Relaxed crystal structures

Cu6ZrWS8 (F-43m), relaxed in r2SCAN+rVV10:
{"group": "F-43m", "cell": {"a": 10.893}, "sites": [["Cu", "24f", 0.2538, 0, 0], ["Zr", "4a", 0, 0, 0], ["W", "4b", 0.5, 0.5, 0.5], ["S", "16e", 0.127, 0.127, 0.127], ["S", "16e", 0.6197, 0.6197, 0.6197]]}

Cu6TiWS8 (F-43m), relaxed in r2SCAN+rVV10:
{"group": "F-43m", "cell": {"a": 10.775}, "sites": [["Cu", "24f", 0.2505, 0, 0], ["Ti", "4a", 0, 0, 0], ["W", "4b", 0.5, 0.5, 0.5], ["S", "16e", 0.1222, 0.1222, 0.1222], ["S", "16e", 0.6209, 0.6209, 0.6209]]}

BaCu3S3 (Pm-3n), relaxed in r2SCAN+rVV10:
{"group": "Pm-3n", "cell": {"a": 6.436}, "sites": [["Ba", "2a", 0, 0, 0], ["Cu", "6c", 0.25, 0, 0.5], ["S", "6d", 0.25, 0.5, 0]]}

BaCu3S3 (Pnma), relaxed in r2SCAN+rVV10:
{"group": "Pnma", "cell": {"a": 9.738, "b": 3.883, "c": 14.525}, "sites": [["Ba", "4c", 0.2473, 0.25, -0.0249], ["Cu", "4c", 0.2515, 0.75, 0.2119], ["Cu", "4c", 0.4876, 0.75, 0.8551], ["Cu", "4c", 0.578, 0.25, 0.3256], ["S", "4c", 0.0542, 0.75, 0.1011], ["S", "4c", 0.2756, 0.75, 0.7973], ["S", "4c", 0.4235, 0.75, 0.1033]]}
